Relaxed structures: amorphous Ge22Ga12Sb12Se54

A learned potential made each cell by melting and quenching, and DFT then relaxed it at 0 K.

A cell of the glass, with its volume free (12 Ga, 22 Ge, 12 Sb and 54 Se atoms), relaxed in r2SCAN+rVV10:
100
Lattice="14.1098 0 0 0 14.1098 0 0 0 14.1098" pbc="T T T"
Se 3.163 2.015 0.066
Se 0.06 8.072 0.176
Se 6.942 3.518 0.308
Sb 3.454 13.386 0.304
Ge 9.489 8.038 0.591
Ge 6.475 10.845 0.593
Se 6.981 0.247 1.017
Sb 12.156 4.891 0.953
Sb 5.759 6.828 1.066
Ge 9.007 4.66 1.248
Se 0.783 4.947 1.431
Se 12.092 2.385 1.682
Se 8.827 10.962 1.805
Ge 2.156 3.037 1.925
Se 12.584 11.003 2.002
Ge 0.404 12.542 2.097
Ge 3.007 9.366 2.23
Ge 9.844 2.452 2.596
Ga 8.22 13.086 2.708
Se 7.802 6.205 2.829
Ge 0.17 8.892 2.799
Se 5.397 9.518 2.934
Se 2.33 11.645 3.132
Se 3.657 4.376 3.236
Se 12.763 7.1 3.562
Ge 0.983 1.799 3.733
Se 13.592 14.033 3.749
Se 9.873 0.281 3.938
Se 6.487 2.486 4.059
Sb 0.898 5.748 4.083
Ge 9.673 8.956 4.538
Se 6.632 12.844 4.601
Se 3.054 0.773 4.652
Se 10.079 3.999 4.728
Ga 7.695 4.5 4.809
Ga 4.237 2.92 5.097
Ga 7.799 0.807 5.25
Se 0.075 3.44 5.194
Ga 5.243 9.002 5.262
Se 10.22 11.22 5.422
Se 3.884 7.079 5.54
Se 0.297 10.245 5.683
Se 7.504 8.964 6.103
Se 4.117 11.012 6.21
Ga 7.941 11.358 6.153
Se 10.981 7.792 6.474
Se 6.801 5.184 6.837
Ge 2.23 0.417 6.941
Ga 10.11 3.003 6.99
Se 0.402 6.573 7.02
Se 11.99 1.414 7.132
Ga 13.192 8.648 7.103
Ge 2.157 9.926 7.14
Se 3.876 3.796 7.283
Se 8.303 1.407 7.511
Ge 2.544 7.489 7.45
Sb 0.148 12.87 7.497
Ge 10.195 13.641 7.511
Ge 8.989 6.321 7.727
Ge 1.918 2.616 8.072
Sb 4.571 0.295 8.211
Se 7.452 12.04 8.393
Sb 10.201 9.441 8.506
Se 10.355 4.558 8.695
Sb 4.887 11.642 8.796
Se 1.667 11.355 8.975
Se 14.015 4.004 9.291
Se 12.653 9.396 9.307
Ga 12.724 1.939 9.383
Ge 3.2 6.96 9.806
Se 10.698 12.725 9.813
Se 0.108 0.073 9.91
Se 5.532 7.442 9.937
Se 9.058 7.588 9.936
Sb 2.526 1.28 10.348
Sb 6.656 5.152 10.379
Se 1.835 8.654 10.748
Se 4.67 3.534 11.023
Se 11.372 2.285 11.318
Ge 2.842 5.03 11.322
Ge 10.297 0.214 11.445
Se 8.026 1.157 11.601
Sb 0.658 3.521 11.757
Se 4.516 13.498 12.062
Se 7.679 11.394 12.255
Se 14.047 11.494 12.372
Se 12.523 5.114 12.591
Ga 6.786 13.539 12.776
Se 10.832 9.515 12.9
Ga 2.252 8.314 13.047
Ge 6.893 5.534 13.054
Se 9.306 6.028 13.175
Se 3.32 6.171 13.405
Ga 9.626 11.531 13.642
Sb 0.619 13.622 13.708
Se 10.843 13.553 13.668
Se 7.125 8.625 13.794
Ge 12.982 10.085 13.908
Se 3.529 10.099 14.025
Ge 8.777 1.749 14.086

A cell of the glass, with its volume free (12 Ga, 22 Ge, 12 Sb and 54 Se atoms), relaxed in r2SCAN+rVV10:
100
Lattice="14.0893 0 0 0 14.0893 0 0 0 14.0893" pbc="T T T"
Ge 10.316 13.041 0.105
Ge 10.373 6.225 0.225
Ge 8.129 7.376 0.218
Sb 4.66 6.144 0.277
Sb 6.461 9.571 0.749
Se 7.061 5.272 0.77
Ge 0.768 9.682 0.927
Se 1.144 7.276 0.985
Se 12.933 1.683 1.06
Ga 2.473 12.845 1.207
Se 5.534 2.442 1.506
Se 12.694 10.41 1.528
Sb 3.467 3.992 1.893
Se 11.423 5.442 2.204
Se 4.87 7.975 2.197
Se 2.352 10.742 2.329
Sb 8.884 2.606 2.54
Se 10.557 13.101 2.483
Ge 5.037 0.252 2.629
Se 2.51 0.641 2.761
Se 6.956 11.012 2.839
Se 9.557 8.228 2.851
Ge 11.297 1.343 2.985
Se 0.265 4.359 3.291
Ge 6.526 6.464 3.576
Sb 1.29 6.797 3.58
Ge 9.604 5.978 3.88
Ge 6.432 3.338 4.015
Sb 8.024 0.226 4.072
Se 13.087 7.959 4.055
Se 4.469 5.098 4.233
Ge 8.15 9.516 4.232
Se 13.493 11.793 4.621
Se 13.558 0.84 4.761
Se 5.629 1.238 5.03
Ge 9.905 3.487 5.003
Ge 0.194 3.065 5.332
Sb 1.925 13.923 5.344
Ge 13.984 9.607 5.449
Se 9.579 10.994 5.379
Se 6.683 8.199 5.593
Se 2.172 9.34 5.845
Se 2.478 2.448 5.907
Se 9.768 0.855 5.983
Se 10.456 6.91 6.235
Se 7.845 3.924 6.408
Ga 10.395 9.254 6.749
Se 12.89 3.84 7.05
Sb 12.761 12.424 7.036
Se 2.195 5.821 7.108
Ge 13.686 6.254 7.114
Ge 8.19 6.829 7.45
Se 12.707 9.758 7.57
Ga 8.361 1.918 7.693
Ga 2.38 10.739 7.788
Se 4.612 11.444 7.936
Ga 2.511 3.652 8.119
Se 0.995 12.769 8.108
Se 6.565 0.375 8.213
Se 4.881 3.59 8.452
Se 8.757 9.186 8.533
Se 4.919 7.215 8.821
Ga 2.404 6.947 9.315
Ge 7.835 12.552 9.275
Se 10.311 5.6 9.5
Se 9.882 2.129 9.586
Se 13.817 6.552 9.611
Se 1.586 9.298 9.604
Se 1.024 2.679 9.685
Ga 5.332 1.634 9.852
Ge 13.001 4.298 10.125
Ga 4.387 12.22 10.192
Ge 5.364 5.264 10.346
Se 3.356 0.306 10.4
Sb 6.04 9.191 10.415
Sb 10.261 8.032 10.51
Sb 9.721 13.847 10.783
Ge 8.727 4.312 10.952
Se 3.027 5.674 11.342
Ge 2.86 10.57 11.3
Se 6.492 12.093 11.326
Se 12.699 1.23 11.635
Se 12.931 10.72 11.624
Sb 7.757 7.164 11.659
Ga 1.713 3.667 11.78
Se 6.102 2.243 11.996
Se 4.238 8.922 12.327
Se 13.826 4.796 12.642
Ga 4.193 0.951 12.698
Ge 0.887 10.772 12.775
Se 11.875 7.485 12.963
Se 8.838 0.498 13.181
Ga 12.309 3.023 13.16
Se 10.043 4.011 13.238
Se 9.561 10.912 13.389
Se 0.916 13.133 13.408
Ga 11.712 9.849 13.532
Se 2.438 2.35 13.607
Ge 12.634 13.924 13.563
Se 4.479 13.015 13.985

A cell of the glass, with its volume free (12 Ga, 22 Ge, 12 Sb and 54 Se atoms), relaxed in r2SCAN+rVV10:
100
Lattice="14.0973 0 0 0 14.0973 0 0 0 14.0973" pbc="T T T"
Se 7.387 6.312 0.333
Ga 8.909 12.199 0.414
Se 4.109 4.528 0.455
Se 11.3 11.739 0.601
Sb 5.234 11.678 0.785
Se 10.775 7.912 0.851
Se 10.194 3.899 0.979
Ga 3.714 6.807 1.048
Se 7.515 10.377 1.213
Se 8.797 0.287 1.254
Sb 6.239 0.246 1.522
Ge 0.547 4.612 1.558
Se 13.316 0.766 1.826
Se 1.34 6.955 1.882
Ga 8.492 5.172 2.122
Ge 2.785 3.674 2.214
Se 3.085 1.315 2.389
Ge 12.918 8.991 2.503
Se 5.387 7.676 2.621
Se 0.688 10.933 2.796
Se 6.806 3.678 3.031
Sb 10.745 10.623 3.033
Se 12.98 4.617 3.259
Ga 13.861 13.08 3.284
Ga 12.606 2.238 3.565
Ga 5.457 5.533 3.789
Se 9.845 6.185 3.845
Se 6.978 13.485 3.887
Se 10.29 1.924 4.194
Se 3.254 4.722 4.286
Se 3.687 11.259 4.317
Se 11.998 12.237 4.701
Se 12.629 8.289 4.905
Sb 3.403 1.245 5.026
Sb 4.922 9.08 5.037
Ge 4.951 13.125 5.029
Se 2.423 8.246 5.107
Ge 13.981 10.484 5.227
Se 1.195 13.785 5.347
Ge 7.962 3.798 5.383
Se 8.468 9.562 5.449
Ge 8.568 7.192 5.526
Ge 13.918 1.669 5.593
Sb 0.134 6.102 5.764
Se 6.435 6.093 5.956
Se 6.157 2.301 6.318
Ge 10.441 1.308 6.452
Se 1.209 3.293 6.681
Se 9.01 13.573 6.901
Se 12.138 5.036 6.963
Se 5.66 12.42 7.279
Se 12.576 0.87 7.423
Ge 2.318 8.62 7.436
Ga 9.423 9.398 7.703
Ge 7.719 1.3 7.79
Se 11.864 9.767 7.768
Se 9.167 6.92 7.869
Se 9.462 2.89 7.958
Se 1.688 10.914 7.962
Se 0.811 7.033 8.234
Se 4.567 8.672 8.257
Se 3.32 1.171 8.401
Ge 13.627 3.322 8.525
Ga 4.05 11.002 8.499
Ge 11.617 6.64 8.827
Se 7.964 10.54 9.143
Se 5.433 4.48 9.192
Ga 5.071 13.923 9.235
Ge 12.403 10.582 9.927
Se 7.06 0.838 9.984
Ge 3.823 2.921 9.965
Se 11.35 12.773 10.033
Se 1.728 3.991 10.311
Se 11.106 4.457 10.349
Sb 0.364 0.884 10.61
Ga 9.451 11.362 10.742
Se 4.276 12.073 10.673
Sb 0.865 10.082 10.755
Se 8.315 7.161 10.929
Sb 2.844 6.294 11.147
Ge 1.822 12.639 11.189
Sb 5.908 5.91 11.378
Se 10.843 9.321 11.353
Ge 12.69 2.888 11.72
Se 4.378 1.765 11.981
Ge 9.546 5.439 11.972
Se 0.275 6.479 12.104
Ge 12.561 13.579 12.245
Se 8.016 12.474 12.267
Se 11.093 1.398 12.657
Ge 6.536 10.454 12.843
Sb 1.942 1.544 12.962
Sb 7.512 4.079 13.087
Se 3.495 8.365 13.319
Se 0.041 10.096 13.427
Ge 13.346 4.686 13.468
Se 2.166 13.099 13.547
Ga 11.743 9.61 13.573
Ga 1.153 8 13.77
Ge 11.122 5.759 13.865

A cell of the glass, with its volume free (12 Ga, 22 Ge, 12 Sb and 54 Se atoms), relaxed in r2SCAN+rVV10:
100
Lattice="14.227 0 0 0 14.227 0 0 0 14.227" pbc="T T T"
Se 1.314 3.823 0.176
Ga 1.616 12.96 0.331
Ga 7.762 10.734 0.36
Se 4.036 12.694 0.526
Se 10.058 10.191 0.819
Ge 10.818 12.44 0.787
Se 12.74 1.627 0.865
Ge 12.109 5.466 0.85
Ge 6.81 13.932 0.868
Ga 10.34 1.839 1.012
Ge 1.919 6.148 1.012
Ge 5.411 7.666 0.995
Se 13.327 7.453 1.514
Ge 13.672 3.762 1.675
Se 8.805 3.555 1.943
Sb 9.753 6.054 1.939
Se 3.7 9.036 1.904
Se 9.379 14.061 1.932
Se 12.592 12.105 2.243
Se 6.544 6.211 2.434
Ga 4.703 11.223 2.351
Se 1.355 14.193 2.45
Se 7.043 11.113 2.597
Ga 13.146 0.109 2.78
Sb 3.875 2.226 3.22
Se 3.225 4.751 3.268
Se 0.762 10.274 3.52
Ge 13.376 7.069 3.954
Ge 7.54 7.797 4.122
Ga 1.753 12.418 4.103
Sb 13.058 4.37 4.271
Se 11.267 8.249 4.447
Se 4.118 12.406 4.394
Se 6.161 2.258 4.607
Se 12.375 1.191 4.705
Ga 1.441 4.059 4.824
Sb 1.792 7.726 4.852
Se 2.338 1.866 5.287
Sb 5.017 8.204 5.296
Se 8.175 5.732 5.458
Se 10.706 12.039 5.681
Sb 5.73 4.802 5.843
Ge 14.199 10.47 5.795
Sb 6.085 10.783 5.963
Ga 12.442 13.617 6.233
Se 0.622 12.76 6.255
Sb 11.689 9.832 6.5
Se 9.678 2.526 6.568
Se 2.044 5.649 6.595
Ge 4.978 1.266 6.697
Se 12.091 5.449 6.904
Se 8.376 9.359 6.903
Se 1.374 9.036 7.048
Se 7.11 13.977 7.121
Se 5.479 7.109 7.656
Ge 7.994 6.962 7.795
Ga 7.951 1.878 8.023
Ga 0.05 5.243 7.957
Se 5.932 3.346 8.072
Ge 11.106 3.605 8.104
Se 4.646 10.954 8.116
Se 0.737 2.938 8.237
Se 12.36 14.072 8.601
Ge 12.887 2.107 8.934
Ge 8.269 10.243 9.186
Ge 11.725 8.199 9.437
Se 9.902 11.966 9.405
Ge 6.54 13.512 9.483
Se 14.157 6.816 9.741
Se 9.799 4.464 9.874
Se 4.515 0.619 9.973
Se 1.807 11.576 10.046
Ge 6.055 11.06 10.087
Se 8.08 1.051 10.309
Se 9.135 8.383 10.429
Se 2.992 4.67 10.816
Ge 5.973 2.394 11.12
Se 12.616 9.706 11.154
Se 12.958 2.2 11.31
Ge 3.227 12.932 11.435
Ga 11.084 3.621 11.712
Sb 0.465 4.965 11.691
Ge 13.989 12.488 11.676
Sb 3.459 6.988 11.789
Sb 10.339 10.869 11.76
Ge 2.162 10.148 12.062
Se 7.601 5.27 12.509
Se 1.549 0.134 12.564
Se 11.85 5.748 12.68
Ge 4.495 11.174 12.746
Se 11.471 13.137 12.818
Se 9.703 2.037 12.934
Se 1.107 7.257 12.964
Se 7.51 12.628 13.14
Sb 9.171 7.069 13.434
Se 6.827 8.684 13.55
Se 5.987 1.851 13.698
Se 0.443 11.027 13.71
Ga 7.865 3.34 13.862
Se 4.316 5.877 14.036

A cell of the glass, with its volume free (12 Ga, 22 Ge, 12 Sb and 54 Se atoms), relaxed in r2SCAN+rVV10:
100
Lattice="13.9427 0 0 0 13.9427 0 0 0 13.9427" pbc="T T T"
Ga 3.645 8.723 0.048
Ga 7.335 9.231 0.082
Ge 12.855 13.517 0.147
Sb 9.565 1.181 0.334
Se 9.469 8.215 0.313
Se 1.531 7.858 0.543
Se 12.339 1.87 0.626
Sb 1.957 1.716 0.948
Ga 5.026 5.489 0.921
Se 3.593 10.978 1.102
Se 6.941 3.999 1.152
Se 5.556 7.881 1.267
Se 7.449 11.209 1.639
Se 4.32 1.272 1.995
Ge 12.947 9.545 1.971
Se 0.372 13.303 2.07
Se 10.24 4.076 2.417
Se 13.209 6.528 2.394
Ge 1.303 11.05 2.371
Se 11.06 11.565 2.467
Se 3.405 4.994 2.732
Sb 8.834 7.612 2.731
Ge 5.348 11.92 3.074
Ge 11.022 6.141 3.303
Sb 11.457 1.987 3.427
Se 7.6 0.815 3.607
Ga 4.561 3.069 3.662
Sb 8.964 10.433 3.658
Se 2.653 8.192 3.91
Sb 7.126 3.475 4.042
Se 13.665 3.07 4.363
Se 12.723 9.501 4.44
Se 2.271 11.932 4.445
Ga 4.024 6.401 4.691
Se 5.783 10.247 4.787
Sb 13.874 7.191 4.858
Se 6.385 6.416 5.208
Ga 3.468 9.989 5.304
Se 12.607 13.27 5.327
Ge 0.741 0.952 5.628
Se 11.426 6.02 5.634
Se 3.238 2.727 5.735
Ge 7.18 0.465 5.898
Se 10.388 2.374 6.092
Se 4.947 13.632 6.435
Se 8.724 12.751 6.521
Ge 12.54 3.782 6.597
Ge 3.229 5.053 6.618
Se 10.105 9.102 6.573
Sb 13.94 11.335 6.598
Se 7.017 2.633 6.91
Se 0.966 5.172 7.359
Sb 11.484 0.454 7.478
Se 2.853 9.265 7.512
Ga 6.362 6.264 7.647
Ge 4.696 2.049 7.756
Se 13.778 1.678 7.881
Sb 11.321 10.829 8.157
Ga 8.794 8.217 8.327
Se 1.461 12.849 8.328
Se 8.688 5.716 8.362
Se 6.367 8.668 8.372
Ge 5.509 12.358 8.484
Se 4.583 4.988 8.593
Ge 3.223 11.265 8.735
Ge 8.068 11.653 8.688
Se 13.243 9.149 8.939
Ge 0.743 4.467 9.74
Ge 11.895 7.159 9.991
Se 8.896 13.446 10.208
Se 4.963 0.031 10.264
Se 1.444 6.721 10.28
Se 9.731 8.519 10.531
Se 11.524 2.171 10.628
Se 2.328 2.818 10.565
Ga 8.741 6.254 10.844
Ga 6.102 8.551 10.832
Ge 12.426 4.477 10.931
Se 7.444 2.931 11.032
Ge 7.091 0.59 11.142
Se 11.744 11.966 11.093
Ga 13.069 9.977 11.219
Ge 3.248 11.046 11.236
Se 3.708 8.7 11.528
Se 6.565 6.408 11.642
Sb 0.075 13.436 11.635
Ge 9.637 2.749 12.033
Se 6.969 10.449 12.001
Se 1.012 11.021 12.334
Se 12.427 7.948 12.369
Ga 0.687 6.817 12.519
Se 9.93 5.048 12.609
Se 3.886 5.296 12.769
Se 2.616 0.207 12.876
Ge 2.238 3.588 12.85
Ge 4.494 12.391 13.037
Se 13.886 4.56 13.098
Se 7.019 0.273 13.557
Ge 5.5 2.368 13.77
Sb 10.444 12.25 13.856

A cell of the glass, with its volume free (12 Ga, 22 Ge, 12 Sb and 54 Se atoms), relaxed in r2SCAN+rVV10:
100
Lattice="13.9887 0 0 0 13.9887 0 0 0 13.9887" pbc="T T T"
Se 10.086 8.368 0.026
Ge 2.275 2.869 0.104
Ge 9.623 10.783 0.094
Se 4.067 1.277 0.178
Se 0.031 10.014 0.208
Se 3.856 4.643 0.404
Ga 2.752 6.74 0.538
Se 7.01 10.518 0.57
Se 0.38 6.493 0.79
Ge 7.977 0.974 0.906
Se 6.695 6.466 1.093
Se 3.284 11.562 1.482
Ge 11.893 12.911 1.456
Ge 10.432 0.935 1.731
Ge 12.352 2.59 1.709
Sb 12.36 8.805 2.108
Ga 1.061 11.255 2.121
Se 3.504 8.168 2.404
Sb 1.154 2.308 2.484
Se 10.792 10.959 2.477
Ge 0.373 4.899 2.599
Se 13.822 13.234 2.765
Ge 5.999 0.029 2.99
Ge 5.284 3.456 2.963
Se 12.006 4.68 2.961
Ga 5.716 7.386 3.048
Se 8.779 4.215 3.11
Se 8.155 12.795 3.709
Se 6.813 9.352 3.871
Se 0.227 9.77 3.889
Se 3.267 2.577 4.029
Ge 9.88 0.517 4.13
Ga 1.932 8.064 4.224
Se 1.503 5.734 4.611
Se 4.46 12.48 4.614
Se 6.275 1.837 4.704
Se 5.585 5.54 4.663
Ga 8.61 2.478 4.798
Se 11.651 7.555 4.926
Ge 8.078 5.496 4.977
Se 12.61 1.969 5.485
Sb 11.746 13.392 5.666
Sb 8.816 7.964 5.821
Sb 5.538 10.392 6.04
Ge 7.762 11.985 5.995
Se 9.96 10.993 6.137
Se 1.525 13.577 6.121
Se 2.864 9.098 6.173
Ge 13.634 4.853 6.325
Sb 4.001 0.177 6.59
Se 8.749 3.984 6.709
Ge 0.38 1.483 6.961
Sb 4.179 6.973 7.182
Ge 12.047 8.049 7.192
Se 1.524 3.471 7.346
Se 7.821 13.883 7.492
Se 6.666 7.815 7.563
Se 0.196 6.952 7.774
Se 4.962 3.921 7.868
Se 12.781 10.261 8.033
Se 10.056 7.374 8.223
Sb 10.747 0.103 8.32
Se 4.363 12.2 8.313
Sb 10.377 11.191 8.733
Se 13.502 0.371 9.009
Se 12.169 4.057 9.207
Sb 7.071 4.79 9.191
Ge 6.365 13.053 9.359
Se 4.142 8.368 9.465
Se 7.803 2.306 9.788
Ga 3.693 3.936 9.891
Ga 13.536 5.924 9.916
Se 7.312 11.036 10.245
Se 2.96 1.659 10.275
Ge 13.068 2.275 10.481
Ga 13.237 9.742 10.524
Se 1.447 10.539 10.634
Ge 1.981 8.184 10.82
Se 1.698 5.087 10.961
Se 12.483 7.585 11.246
Sb 5.625 0.775 11.439
Se 5.428 4.83 11.389
Ga 5.219 7.276 11.382
Se 9.527 5.289 11.465
Se 7.447 8.024 11.493
Ge 9.217 2.968 11.567
Se 11.67 11.331 11.581
Ge 1.285 2.768 11.673
Se 4.356 12.38 11.933
Sb 11.286 1.423 12.276
Ga 6.625 11.649 12.49
Se 7.94 13.753 12.665
Se 0.73 13.659 12.81
Se 3.584 8.328 12.859
Ge 13.03 12.067 13.392
Se 11.992 3.633 13.47
Se 7.967 3.163 13.644
Ga 7.637 8.231 13.846
Ga 2.904 13.161 13.802
Ge 9.75 5.073 13.944
